Relaxed surfaces of CoNi3O4 (R-3m)

Miller indices refer to the conventional cell with roughly a = 3.0 Å, c = 29.1 Å. A slab's termination, or an adsorbate's site, needn't be the most stable one. Unless it was free, the lattice is the bulk crystal's, which may come from another functional.

A (01-18) slab with O2H added as an adsorbate (Co8HNi24O34, net moment 5 μB), relaxed in r2SCAN+U with the first 16 atoms held:
67
Lattice="5.9497 0 0 0 11.8695 0 0 0 20.357" pbc="T T F"
Ni 1.485 1.442 5.812
Ni 4.458 1.444 5.815
O 2.969 2.928 5.761
O 5.944 2.926 5.763
Co 1.485 4.439 5.77
Co 4.46 4.438 5.767
O 2.971 5.93 5.777
O 5.945 5.927 5.774
Ni 1.482 7.409 5.824
Ni 4.459 7.409 5.823
O 2.97 8.878 5.809
O 5.944 8.88 5.806
Ni 1.485 10.357 5.831
Ni 4.459 10.356 5.831
O 2.97 11.831 5.802
O 5.945 11.831 5.8
O 1.489 1.416 7.869
O 4.452 1.413 7.867
Co 2.968 2.93 7.866
Co 5.948 2.927 7.865
O 1.482 4.433 7.892
O 4.459 4.43 7.893
Ni 2.972 5.9 7.87
Ni 5.945 5.899 7.87
O 1.481 7.375 7.875
O 4.46 7.378 7.877
Ni 2.968 8.857 7.879
Ni 5.948 8.86 7.877
O 1.49 10.337 7.888
O 4.451 10.339 7.879
Ni 0 11.814 7.878
Ni 2.966 11.814 7.876
Co 1.477 1.412 10.011
Co 4.465 1.419 9.974
O 0.002 2.941 9.994
O 2.965 2.938 9.984
Ni 1.485 4.414 9.983
Ni 4.457 4.411 9.984
O 2.972 5.894 9.977
O 5.945 5.895 9.973
Ni 1.485 7.369 9.976
Ni 4.457 7.372 9.978
O 0.002 8.845 9.974
O 2.964 8.838 9.964
Ni 1.479 10.338 10.001
Ni 4.462 10.329 9.958
O 0 11.794 9.965
O 2.957 11.792 10.07
O 4.415 1.426 12.02
Ni 0.002 2.922 12.031
Ni 2.965 2.903 12.039
Ni 2.973 5.878 12.029
Ni 5.946 5.878 12.029
O 1.48 7.362 12.05
O 4.467 7.367 12.047
Ni 0.008 8.827 12.018
Ni 2.973 8.845 12.032
O 4.412 10.322 11.959
O 1.534 1.38 12.104
O 1.479 4.39 12.06
O 4.466 4.391 12.058
O 1.528 10.35 12.061
Co 3.045 11.787 12.123
Co 5.933 11.782 12.241
O 3.296 11.696 13.941
O 4.729 11.76 14.206
H 4.791 0.8 14.523

A (01-18) slab with O2H added as an adsorbate (Co8HNi24O34, net moment 5 μB), relaxed in r2SCAN+U with the first 16 atoms held:
67
Lattice="5.9497 0 0 0 11.8695 0 0 0 20.357" pbc="T T F"
Ni 1.485 1.442 5.812
Ni 4.458 1.444 5.815
O 2.969 2.928 5.761
O 5.944 2.926 5.763
Co 1.485 4.439 5.77
Co 4.46 4.438 5.767
O 2.971 5.93 5.777
O 5.945 5.927 5.774
Ni 1.482 7.409 5.824
Ni 4.459 7.409 5.823
O 2.97 8.878 5.809
O 5.944 8.88 5.806
Ni 1.485 10.357 5.831
Ni 4.459 10.356 5.831
O 2.97 11.831 5.802
O 5.945 11.831 5.8
O 1.489 1.411 7.863
O 4.452 1.413 7.87
Co 2.973 2.931 7.866
Co 5.941 2.928 7.865
O 1.481 4.43 7.892
O 4.458 4.434 7.89
Ni 2.97 5.899 7.869
Ni 5.946 5.899 7.87
O 1.481 7.378 7.878
O 4.46 7.376 7.876
Ni 2.973 8.858 7.88
Ni 5.944 8.861 7.878
O 1.491 10.338 7.883
O 4.452 10.336 7.888
Ni 2.975 11.811 7.876
Ni 5.942 11.811 7.878
Co 1.475 1.418 9.958
Co 4.463 1.413 10.007
O 2.974 2.939 9.982
O 5.935 2.943 9.993
Ni 1.482 4.409 9.984
Ni 4.454 4.412 9.983
O 2.968 5.894 9.976
O 5.945 5.895 9.973
Ni 1.485 7.369 9.977
Ni 4.457 7.365 9.974
O 2.979 8.838 9.966
O 5.942 8.846 9.974
Ni 1.482 10.33 9.972
Ni 4.465 10.338 10.006
O 5.941 11.786 9.964
O 2.987 11.781 10.076
O 1.515 1.416 11.982
Ni 2.967 2.898 12.044
Ni 5.939 2.921 12.036
Ni 2.968 5.87 12.028
Ni 5.944 5.871 12.028
O 1.473 7.366 12.049
O 4.462 7.358 12.049
Ni 2.978 8.838 12.024
Ni 5.933 8.822 12.009
O 1.547 10.321 11.993
O 4.39 1.38 12.089
O 1.474 4.389 12.056
O 4.461 4.388 12.059
O 4.425 10.35 12.079
Co 2.902 11.805 12.126
Co 0.011 11.813 12.241
O 2.661 11.866 13.949
O 1.228 11.825 14.221
H 1.152 10.93 14.576

A (01-18) slab with O2H added as an adsorbate (Co8HNi24O34, net moment 9 μB), relaxed in r2SCAN+U with the first 16 atoms held:
67
Lattice="5.9497 0 0 0 11.8695 0 0 0 20.357" pbc="T T F"
Ni 1.485 1.442 5.812
Ni 4.458 1.444 5.815
O 2.969 2.928 5.761
O 5.944 2.926 5.763
Co 1.485 4.439 5.77
Co 4.46 4.438 5.767
O 2.971 5.93 5.777
O 5.945 5.927 5.774
Ni 1.482 7.409 5.824
Ni 4.459 7.409 5.823
O 2.97 8.878 5.809
O 5.944 8.88 5.806
Ni 1.485 10.357 5.831
Ni 4.459 10.356 5.831
O 2.97 11.831 5.802
O 5.945 11.831 5.8
O 1.48 1.415 7.867
O 4.459 1.417 7.871
Co 2.972 2.928 7.864
Co 5.942 2.929 7.864
O 1.482 4.431 7.892
O 4.456 4.434 7.889
Ni 2.97 5.9 7.868
Ni 5.945 5.9 7.867
O 1.483 7.378 7.877
O 4.457 7.377 7.875
Ni 2.972 8.861 7.879
Ni 5.944 8.859 7.878
O 1.481 10.338 7.884
O 4.461 10.336 7.889
Ni 2.974 11.814 7.879
Ni 5.942 11.814 7.883
Co 1.481 1.416 9.974
Co 4.46 1.414 10.01
O 2.974 2.94 9.987
O 5.934 2.94 9.985
Ni 1.48 4.411 9.98
Ni 4.455 4.414 9.979
O 2.968 5.895 9.969
O 5.944 5.895 9.971
Ni 1.483 7.369 9.974
Ni 4.457 7.368 9.974
O 2.978 8.846 9.972
O 5.939 8.841 9.966
Ni 1.483 10.33 9.973
Ni 4.462 10.336 9.997
O 2.986 11.795 9.982
O 5.942 11.793 10.033
O 1.459 1.459 12.022
Ni 2.966 2.919 12.028
Ni 5.937 2.922 12.037
Ni 2.967 5.875 12.025
Ni 5.943 5.874 12.023
O 1.485 7.349 12.044
O 4.451 7.363 12.049
Ni 2.968 8.824 12.021
Ni 5.949 8.817 12.024
O 1.474 10.266 11.995
O 4.465 1.414 12.114
O 1.482 4.398 12.054
O 4.45 4.396 12.057
O 4.495 10.346 12.072
Co 2.904 11.801 12.174
Co 0.001 11.787 12.254
O 0.462 11.838 14.09
O 1.879 11.675 14.266
H 2.053 0.475 14.94

A (01-18) slab with O2H added as an adsorbate (Co8HNi24O34, net moment 7 μB), relaxed in r2SCAN+U with the first 16 atoms held:
67
Lattice="5.9497 0 0 0 11.8695 0 0 0 20.357" pbc="T T F"
Ni 1.485 1.442 5.812
Ni 4.458 1.444 5.815
O 2.969 2.928 5.761
O 5.944 2.926 5.763
Co 1.485 4.439 5.77
Co 4.46 4.438 5.767
O 2.971 5.93 5.777
O 5.945 5.927 5.774
Ni 1.482 7.409 5.824
Ni 4.459 7.409 5.823
O 2.97 8.878 5.809
O 5.944 8.88 5.806
Ni 1.485 10.357 5.831
Ni 4.459 10.356 5.831
O 2.97 11.831 5.802
O 5.945 11.831 5.8
O 1.476 1.412 7.873
O 4.466 1.412 7.873
Co 2.971 2.928 7.864
Co 5.948 2.93 7.866
O 1.484 4.431 7.889
O 4.46 4.43 7.889
Ni 2.971 5.9 7.868
Ni 5.946 5.9 7.867
O 1.483 7.378 7.875
O 4.457 7.378 7.874
Ni 2.971 8.859 7.878
Ni 5.944 8.857 7.879
O 1.474 10.34 7.886
O 4.467 10.341 7.89
Ni 2.97 11.814 7.875
Ni 5.946 11.813 7.877
Co 1.495 1.43 10.008
Co 4.457 1.427 9.995
O 0.007 2.931 9.989
O 2.973 2.945 9.978
Ni 1.485 4.417 9.981
Ni 4.463 4.414 9.98
O 2.972 5.894 9.966
O 5.946 5.893 9.965
Ni 1.481 7.367 9.975
Ni 4.458 7.366 9.975
O 2.967 8.84 9.963
O 5.941 8.842 9.968
Ni 1.484 10.321 9.982
Ni 4.451 10.321 9.993
O 2.968 11.8 9.955
O 5.948 11.792 10.096
Ni 0.003 2.914 12.045
Ni 2.986 2.935 12.035
O 4.465 4.397 12.05
Ni 2.971 5.874 12.026
Ni 5.947 5.874 12.026
O 4.457 7.343 12.043
O 1.481 7.352 12.043
Ni 2.965 8.804 12.03
Ni 5.937 8.822 12.033
O 1.465 10.308 12.023
O 4.428 10.27 12.045
O 4.477 1.418 12.059
O 1.527 1.483 12.12
O 1.486 4.408 12.055
Co 0.009 11.769 12.149
Co 2.978 11.769 12.097
O 0.032 11.79 13.992
H 1.517 0.995 14.205
O 1.311 0.085 14.496

A (01-18) slab with O2H added as an adsorbate (Co8HNi24O34, net moment 5 μB), relaxed in r2SCAN+U with the first 16 atoms held:
67
Lattice="5.9497 0 0 0 11.8695 0 0 0 20.357" pbc="T T F"
Ni 1.485 1.442 5.812
Ni 4.458 1.444 5.815
O 2.969 2.928 5.761
O 5.944 2.926 5.763
Co 1.485 4.439 5.77
Co 4.46 4.438 5.767
O 2.971 5.93 5.777
O 5.945 5.927 5.774
Ni 1.482 7.409 5.824
Ni 4.459 7.409 5.823
O 2.97 8.878 5.809
O 5.944 8.88 5.806
Ni 1.485 10.357 5.831
Ni 4.459 10.356 5.831
O 2.97 11.831 5.802
O 5.945 11.831 5.8
O 1.478 1.416 7.86
O 4.463 1.417 7.881
Co 2.968 2.927 7.868
Co 5.947 2.929 7.867
O 1.483 4.427 7.891
O 4.458 4.424 7.895
Ni 2.971 5.9 7.867
Ni 5.946 5.9 7.866
O 1.483 7.376 7.871
O 4.46 7.377 7.871
Ni 2.971 8.86 7.876
Ni 5.948 8.859 7.878
O 1.478 10.342 7.888
O 4.463 10.345 7.89
Ni 2.97 11.816 7.877
Ni 5.945 11.813 7.882
O 2.976 8.838 9.949
Co 1.476 1.41 9.977
Co 4.455 1.433 10.017
O 0.022 2.921 10.01
O 2.942 2.926 10
Ni 1.483 4.419 9.988
Ni 4.459 4.418 9.973
O 2.974 5.892 9.962
O 5.946 5.891 9.959
Ni 1.485 7.369 9.969
Ni 4.463 7.369 9.973
O 0.001 8.844 9.964
Ni 1.488 10.322 9.999
Ni 4.462 10.318 9.983
O 2.95 11.821 9.978
O 0.012 11.809 10.064
O 4.462 4.43 12.037
Ni 0.002 5.899 12.025
Ni 2.969 5.897 12.025
O 4.467 7.344 12.036
O 1.483 7.351 12.034
Ni 0.012 8.833 12.034
Ni 2.976 8.803 12.027
O 4.444 10.235 12.02
O 1.537 10.283 12.038
O 4.434 1.49 12.077
Ni 3.009 2.986 12.061
Ni 5.909 2.974 12.06
O 1.478 4.423 12.058
Co 3.048 11.726 12.092
Co 5.909 11.745 12.146
O 1.542 1.535 12.286
H 1.378 1.35 13.288
O 5.932 11.763 14.024
O 0.795 0.765 14.566

A (01-18) slab with O2H added as an adsorbate (Co8HNi24O34, net moment 7 μB), relaxed in r2SCAN+U with the first 16 atoms held:
67
Lattice="5.9497 0 0 0 11.8695 0 0 0 20.357" pbc="T T F"
Ni 1.485 1.442 5.812
Ni 4.458 1.444 5.815
O 2.969 2.928 5.761
O 5.944 2.926 5.763
Co 1.485 4.439 5.77
Co 4.46 4.438 5.767
O 2.971 5.93 5.777
O 5.945 5.927 5.774
Ni 1.482 7.409 5.824
Ni 4.459 7.409 5.823
O 2.97 8.878 5.809
O 5.944 8.88 5.806
Ni 1.485 10.357 5.831
Ni 4.459 10.356 5.831
O 2.97 11.831 5.802
O 5.945 11.831 5.8
O 1.481 1.419 7.868
O 4.46 1.419 7.874
Co 2.968 2.927 7.865
Co 5.947 2.927 7.865
O 1.483 4.43 7.892
O 4.458 4.427 7.894
Ni 2.971 5.9 7.868
Ni 5.946 5.899 7.867
O 1.483 7.377 7.875
O 4.459 7.377 7.875
Ni 2.971 8.859 7.878
Ni 5.946 8.86 7.878
O 1.481 10.335 7.888
O 4.46 10.337 7.889
Ni 2.969 11.815 7.876
Ni 5.946 11.815 7.882
Co 1.48 1.421 10.005
Co 4.459 1.427 10.001
O 0.009 2.929 10
O 2.958 2.93 9.993
Ni 1.484 4.416 9.984
Ni 4.458 4.414 9.976
O 2.972 5.892 9.966
O 5.945 5.892 9.965
Ni 1.484 7.367 9.973
Ni 4.459 7.366 9.974
O 2.972 8.842 9.964
O 5.946 8.845 9.972
Ni 1.483 10.323 9.992
Ni 4.459 10.321 9.986
O 0.002 11.801 10.007
O 2.958 11.806 9.971
Ni 2.99 2.946 12.048
Ni 5.928 2.947 12.047
O 4.46 4.409 12.045
Ni 2.97 5.88 12.025
Ni 5.948 5.881 12.026
O 1.482 7.346 12.041
O 4.462 7.343 12.042
Ni 0.002 8.815 12.034
Ni 2.971 8.806 12.03
O 4.441 1.457 12.08
O 1.481 4.408 12.057
O 1.51 10.284 12.058
O 4.444 10.261 12.055
Co 3.007 11.751 12.078
O 1.518 1.479 12.211
Co 5.922 11.76 12.162
H 1.356 1.26 13.599
O 0.098 0.042 14.268
O 1.048 0.913 14.574

A (01-18) slab with O2H added as an adsorbate (Co8HNi24O34, net moment 9 μB), relaxed in r2SCAN+U with the first 16 atoms held:
67
Lattice="5.9497 0 0 0 11.8695 0 0 0 20.357" pbc="T T F"
Ni 1.485 1.442 5.812
Ni 4.458 1.444 5.815
O 2.969 2.928 5.761
O 5.944 2.926 5.763
Co 1.485 4.439 5.77
Co 4.46 4.438 5.767
O 2.971 5.93 5.777
O 5.945 5.927 5.774
Ni 1.482 7.409 5.824
Ni 4.459 7.409 5.823
O 2.97 8.878 5.809
O 5.944 8.88 5.806
Ni 1.485 10.357 5.831
Ni 4.459 10.356 5.831
O 2.97 11.831 5.802
O 5.945 11.831 5.8
O 1.48 1.417 7.868
O 4.461 1.418 7.875
Co 2.968 2.927 7.864
Co 5.947 2.927 7.864
O 1.482 4.43 7.891
O 4.458 4.427 7.893
Ni 2.971 5.899 7.867
Ni 5.945 5.899 7.866
O 1.483 7.377 7.875
O 4.459 7.377 7.875
Ni 2.971 8.859 7.878
Ni 5.946 8.859 7.878
O 1.48 10.336 7.888
O 4.461 10.338 7.89
Ni 2.969 11.815 7.876
Ni 5.947 11.814 7.883
Co 1.481 1.421 10.004
Co 4.455 1.427 10.004
O 0.008 2.927 9.998
O 2.954 2.932 9.99
Ni 1.482 4.415 9.983
Ni 4.457 4.414 9.975
O 2.971 5.892 9.965
O 5.945 5.892 9.963
Ni 1.484 7.366 9.971
Ni 4.46 7.365 9.973
O 2.975 8.841 9.962
O 5.947 8.845 9.971
Ni 1.486 10.321 9.992
Ni 4.459 10.322 9.987
O 0.003 11.799 10.023
O 2.958 11.805 9.971
Ni 2.989 2.947 12.046
Ni 5.92 2.946 12.044
O 4.458 4.413 12.042
Ni 2.969 5.879 12.024
Ni 5.948 5.879 12.025
O 1.484 7.343 12.039
O 4.463 7.344 12.041
Ni 0.006 8.81 12.032
Ni 2.975 8.804 12.028
O 4.433 1.466 12.077
O 1.478 4.406 12.055
O 1.521 10.274 12.054
O 4.45 10.267 12.055
Co 3.006 11.752 12.088
O 1.519 1.475 12.203
Co 5.923 11.743 12.17
H 1.272 1.376 13.562
O 0.097 0.078 14.215
O 0.906 1.079 14.543

A (01-18) slab with O2H added as an adsorbate (Co8HNi24O34, net moment 9 μB), relaxed in r2SCAN+U with the first 16 atoms held:
67
Lattice="5.9497 0 0 0 11.8695 0 0 0 20.357" pbc="T T F"
Ni 1.485 1.442 5.812
Ni 4.458 1.444 5.815
O 2.969 2.928 5.761
O 5.944 2.926 5.763
Co 1.485 4.439 5.77
Co 4.46 4.438 5.767
O 2.971 5.93 5.777
O 5.945 5.927 5.774
Ni 1.482 7.409 5.824
Ni 4.459 7.409 5.823
O 2.97 8.878 5.809
O 5.944 8.88 5.806
Ni 1.485 10.357 5.831
Ni 4.459 10.356 5.831
O 2.97 11.831 5.802
O 5.945 11.831 5.8
O 1.481 1.418 7.869
O 4.46 1.419 7.872
Co 2.968 2.927 7.865
Co 5.947 2.927 7.865
O 1.483 4.431 7.892
O 4.458 4.428 7.893
Ni 2.971 5.9 7.867
Ni 5.945 5.899 7.867
O 1.483 7.377 7.875
O 4.459 7.377 7.875
Ni 2.971 8.86 7.878
Ni 5.946 8.859 7.877
O 1.481 10.335 7.886
O 4.46 10.337 7.889
Ni 2.969 11.815 7.874
Ni 5.946 11.815 7.883
Co 1.476 1.42 10.008
Co 4.46 1.426 9.998
O 0.007 2.931 9.999
O 2.958 2.931 9.992
Ni 1.484 4.416 9.983
Ni 4.458 4.414 9.976
O 2.972 5.893 9.966
O 5.946 5.893 9.965
Ni 1.485 7.367 9.972
Ni 4.46 7.367 9.974
O 2.975 8.844 9.964
O 5.945 8.843 9.971
Ni 1.48 10.324 9.988
Ni 4.463 10.325 9.985
O 0.001 11.796 10.012
O 2.959 11.805 9.969
Ni 2.987 2.944 12.044
Ni 5.929 2.945 12.046
O 4.459 4.409 12.045
Ni 2.971 5.88 12.025
Ni 5.948 5.881 12.025
O 1.485 7.349 12.039
O 4.463 7.348 12.042
Ni 0.005 8.816 12.031
Ni 2.973 8.81 12.027
O 1.51 10.283 12.046
O 4.443 1.453 12.074
O 1.481 4.409 12.056
O 4.455 10.276 12.055
Co 2.99 11.757 12.068
O 1.507 1.477 12.197
Co 5.9 11.763 12.212
H 1.363 1.268 13.669
O 0.151 11.842 14.199
O 1.035 0.898 14.593

A (01-18) slab with OH added as an adsorbate (Co8HNi24O33, net moment 9 μB), relaxed in r2SCAN+U with the first 16 atoms held:
66
Lattice="5.9497 0 0 0 11.8695 0 0 0 20.357" pbc="T T F"
Ni 1.485 1.442 5.812
Ni 4.458 1.444 5.815
O 2.969 2.928 5.761
O 5.944 2.926 5.763
Co 1.485 4.439 5.77
Co 4.46 4.438 5.767
O 2.971 5.93 5.777
O 5.945 5.927 5.774
Ni 1.482 7.409 5.824
Ni 4.459 7.409 5.823
O 2.97 8.878 5.809
O 5.944 8.88 5.806
Ni 1.485 10.357 5.831
Ni 4.459 10.356 5.831
O 2.97 11.831 5.802
O 5.945 11.831 5.8
O 1.484 1.419 7.865
O 4.457 1.42 7.865
Co 2.97 2.93 7.866
Co 5.945 2.929 7.865
O 1.483 4.433 7.892
O 4.456 4.432 7.89
Ni 2.971 5.9 7.87
Ni 5.944 5.896 7.871
O 1.474 7.385 7.878
O 4.467 7.385 7.88
Ni 2.971 8.859 7.879
Ni 5.946 8.857 7.877
O 1.475 10.324 7.887
O 4.467 10.324 7.889
Ni 2.971 11.814 7.874
Ni 5.945 11.817 7.875
Co 1.482 1.429 9.997
Co 4.458 1.429 9.998
O 2.969 2.935 9.993
O 5.944 2.936 9.991
Ni 1.481 4.413 9.986
Ni 4.458 4.413 9.986
O 2.972 5.89 9.962
O 5.942 5.89 9.969
Ni 1.482 7.365 9.972
Ni 4.457 7.368 9.981
O 2.972 8.848 9.962
Ni 1.485 10.33 9.982
Ni 4.456 10.328 9.989
O 2.974 11.798 9.956
O 5.944 11.801 9.963
O 5.943 8.85 10.102
Ni 2.969 2.916 12.05
Ni 5.943 2.917 12.05
Ni 2.966 5.863 12.025
Ni 5.945 5.889 12.035
O 1.485 7.347 11.998
O 4.448 7.357 12.026
Ni 2.952 8.815 12.019
O 1.495 10.31 12.024
O 4.454 10.291 12.049
O 1.48 1.43 12.095
O 4.458 1.424 12.097
O 1.48 4.399 12.055
O 4.456 4.4 12.057
Ni 5.944 8.824 12.115
Co 2.967 11.801 12.096
Co 5.948 11.771 12.093
O 0.049 8.837 13.927
H 5.083 8.824 14.231

A (01-18) slab with OH added as an adsorbate (Co8HNi24O33, net moment 8 μB), relaxed in r2SCAN+U with the first 16 atoms held:
66
Lattice="5.9497 0 0 0 11.8695 0 0 0 20.357" pbc="T T F"
Ni 1.485 1.442 5.812
Ni 4.458 1.444 5.815
O 2.969 2.928 5.761
O 5.944 2.926 5.763
Co 1.485 4.439 5.77
Co 4.46 4.438 5.767
O 2.971 5.93 5.777
O 5.945 5.927 5.774
Ni 1.482 7.409 5.824
Ni 4.459 7.409 5.823
O 2.97 8.878 5.809
O 5.944 8.88 5.806
Ni 1.485 10.357 5.831
Ni 4.459 10.356 5.831
O 2.97 11.831 5.802
O 5.945 11.831 5.8
O 1.483 1.426 7.871
O 4.459 1.427 7.872
Co 2.97 2.934 7.861
Co 5.945 2.934 7.861
O 1.481 4.428 7.896
O 4.457 4.427 7.895
Ni 2.971 5.906 7.874
Ni 5.944 5.905 7.873
O 1.482 7.377 7.875
O 4.459 7.377 7.877
Ni 2.971 8.859 7.882
Ni 5.945 8.86 7.893
O 1.482 10.336 7.886
O 4.459 10.337 7.887
Ni 2.971 11.811 7.87
Ni 5.945 11.812 7.871
O 2.974 11.824 9.942
Co 1.483 1.425 9.996
Co 4.458 1.425 9.996
O 2.969 2.92 9.991
O 5.943 2.918 9.99
Ni 1.482 4.42 9.986
Ni 4.457 4.42 9.986
O 2.971 5.884 9.958
O 5.943 5.884 9.967
Ni 1.475 7.379 9.982
Ni 4.465 7.38 9.991
O 2.972 8.856 9.968
O 5.944 8.853 9.998
Ni 1.477 10.317 9.989
Ni 4.466 10.316 9.993
O 5.946 11.821 9.955
O 1.479 4.39 12.045
O 4.459 4.39 12.046
Ni 2.967 5.879 12.023
Ni 5.945 5.895 12.033
O 1.506 7.33 12.008
O 4.428 7.331 12.035
Ni 2.961 8.82 12.032
O 1.515 10.348 12.028
O 4.429 10.34 12.038
O 1.481 1.437 12.077
O 4.459 1.434 12.078
Ni 2.97 2.927 12.051
Ni 5.944 2.925 12.051
Co 2.971 11.794 12.087
Co 5.947 11.767 12.1
Ni 5.949 8.822 12.26
O 0.098 8.911 14.138
H 5.22 8.64 14.553

A (01-18) slab with OH added as an adsorbate (Co8HNi24O33, net moment 8 μB), relaxed in r2SCAN+U with the first 16 atoms held:
66
Lattice="5.9497 0 0 0 11.8695 0 0 0 20.357" pbc="T T F"
Ni 1.485 1.442 5.812
Ni 4.458 1.444 5.815
O 2.969 2.928 5.761
O 5.944 2.926 5.763
Co 1.485 4.439 5.77
Co 4.46 4.438 5.767
O 2.971 5.93 5.777
O 5.945 5.927 5.774
Ni 1.482 7.409 5.824
Ni 4.459 7.409 5.823
O 2.97 8.878 5.809
O 5.944 8.88 5.806
Ni 1.485 10.357 5.831
Ni 4.459 10.356 5.831
O 2.97 11.831 5.802
O 5.945 11.831 5.8
O 1.483 1.427 7.871
O 4.459 1.427 7.872
Co 2.97 2.934 7.861
Co 5.945 2.934 7.86
O 1.481 4.428 7.896
O 4.457 4.427 7.895
Ni 2.971 5.906 7.874
Ni 5.944 5.905 7.872
O 1.482 7.377 7.875
O 4.459 7.377 7.878
Ni 2.971 8.859 7.882
Ni 5.945 8.86 7.892
O 1.482 10.336 7.887
O 4.459 10.337 7.886
Ni 2.971 11.811 7.87
Ni 5.946 11.812 7.87
O 2.974 11.824 9.941
Co 1.483 1.425 9.995
Co 4.457 1.425 9.996
O 2.968 2.92 9.99
O 5.943 2.919 9.989
Ni 1.482 4.42 9.985
Ni 4.457 4.42 9.986
O 2.971 5.884 9.958
O 5.942 5.885 9.967
Ni 1.475 7.379 9.981
Ni 4.465 7.381 9.993
O 2.972 8.855 9.97
O 5.945 8.853 9.997
Ni 1.477 10.317 9.991
Ni 4.466 10.316 9.99
O 5.947 11.821 9.955
Ni 2.969 2.926 12.05
Ni 5.944 2.924 12.05
O 1.48 4.391 12.045
O 4.46 4.388 12.047
Ni 2.967 5.88 12.023
Ni 5.945 5.893 12.029
O 1.505 7.329 12.007
O 4.428 7.329 12.04
Ni 2.963 8.822 12.036
O 4.431 10.34 12.031
O 1.517 10.351 12.03
O 1.481 1.438 12.076
O 4.459 1.432 12.076
Co 0 11.769 12.1
Co 2.972 11.794 12.087
Ni 0 8.825 12.258
O 0.093 8.908 14.134
H 5.292 8.466 14.548

A (01-18) slab with O added as an adsorbate (Co8Ni24O33, net moment 8 μB), relaxed in r2SCAN+U with the first 16 atoms held:
65
Lattice="5.9497 0 0 0 11.8695 0 0 0 20.357" pbc="T T F"
Ni 1.485 1.442 5.812
Ni 4.458 1.444 5.815
O 2.969 2.928 5.761
O 5.944 2.926 5.763
Co 1.485 4.439 5.77
Co 4.46 4.438 5.767
O 2.971 5.93 5.777
O 5.945 5.927 5.774
Ni 1.482 7.409 5.824
Ni 4.459 7.409 5.823
O 2.97 8.878 5.809
O 5.944 8.88 5.806
Ni 1.485 10.357 5.831
Ni 4.459 10.356 5.831
O 2.97 11.831 5.802
O 5.945 11.831 5.8
O 1.484 1.42 7.864
O 4.457 1.419 7.866
Co 2.97 2.929 7.866
Co 5.946 2.929 7.866
O 1.484 4.433 7.892
O 4.457 4.432 7.891
Ni 2.972 5.899 7.87
Ni 5.945 5.896 7.871
O 1.475 7.385 7.877
O 4.467 7.385 7.88
Ni 2.97 8.86 7.879
Ni 5.945 8.858 7.877
O 1.475 10.324 7.888
O 4.466 10.324 7.887
Ni 2.97 11.814 7.874
Ni 5.945 11.817 7.875
Co 1.482 1.429 9.997
Co 4.458 1.428 9.998
O 2.971 2.936 9.993
O 5.946 2.936 9.993
Ni 1.483 4.413 9.986
Ni 4.46 4.412 9.986
O 2.975 5.891 9.965
O 5.946 5.89 9.968
Ni 1.486 7.365 9.971
Ni 4.459 7.367 9.974
O 2.97 8.848 9.964
Ni 1.483 10.327 9.987
Ni 4.454 10.33 9.985
O 2.967 11.797 9.958
O 5.945 11.799 9.963
O 5.944 8.847 10.102
Ni 0.001 5.888 12.036
Ni 2.973 5.864 12.026
O 1.494 7.349 12
O 4.467 7.364 12.01
Ni 2.971 8.817 12.029
O 1.476 10.289 12.042
O 4.444 10.303 12.029
O 1.484 1.423 12.095
O 4.457 1.43 12.095
Ni 2.971 2.916 12.051
Ni 5.946 2.917 12.051
O 1.485 4.398 12.055
O 4.459 4.404 12.056
Ni 5.946 8.822 12.111
Co 2.968 11.798 12.096
Co 5.939 11.776 12.097
O 5.938 8.805 13.835

A (01-18) slab with O added as an adsorbate (Co8Ni24O33, net moment 10 μB), relaxed in r2SCAN+U with the first 16 atoms held:
65
Lattice="5.9497 0 0 0 11.8695 0 0 0 20.357" pbc="T T F"
Ni 1.485 1.442 5.812
Ni 4.458 1.444 5.815
O 2.969 2.928 5.761
O 5.944 2.926 5.763
Co 1.485 4.439 5.77
Co 4.46 4.438 5.767
O 2.971 5.93 5.777
O 5.945 5.927 5.774
Ni 1.482 7.409 5.824
Ni 4.459 7.409 5.823
O 2.97 8.878 5.809
O 5.944 8.88 5.806
Ni 1.485 10.357 5.831
Ni 4.459 10.356 5.831
O 2.97 11.831 5.802
O 5.945 11.831 5.8
O 1.484 1.42 7.865
O 4.457 1.42 7.866
Co 2.97 2.93 7.866
Co 5.945 2.929 7.866
O 1.484 4.432 7.892
O 4.457 4.432 7.891
Ni 2.971 5.9 7.87
Ni 5.945 5.897 7.87
O 1.475 7.383 7.879
O 4.466 7.383 7.879
Ni 2.971 8.859 7.878
Ni 5.945 8.857 7.88
O 1.476 10.326 7.887
O 4.465 10.326 7.887
Ni 2.97 11.815 7.874
Ni 5.946 11.816 7.874
Co 1.483 1.429 9.997
Co 4.458 1.429 9.997
O 2.971 2.936 9.994
O 5.945 2.935 9.994
Ni 1.482 4.413 9.986
Ni 4.459 4.413 9.986
O 2.971 5.89 9.965
O 5.945 5.89 9.968
Ni 1.484 7.366 9.975
Ni 4.457 7.366 9.975
O 2.97 8.848 9.963
Ni 1.486 10.329 9.983
Ni 4.455 10.329 9.982
O 2.97 11.798 9.96
O 5.946 11.799 9.964
O 5.945 8.851 10.083
Ni 2.971 5.866 12.027
Ni 5.945 5.888 12.035
O 1.484 7.356 12.01
O 4.456 7.355 12.011
Ni 2.971 8.812 12.025
O 1.488 10.296 12.033
O 4.455 10.296 12.032
O 1.485 1.426 12.097
O 4.457 1.426 12.097
Ni 2.97 2.917 12.051
Ni 5.945 2.918 12.051
O 1.483 4.401 12.057
O 4.458 4.4 12.057
Ni 5.945 8.835 12.101
Co 2.971 11.798 12.101
Co 5.946 11.78 12.094
O 5.947 8.899 13.869
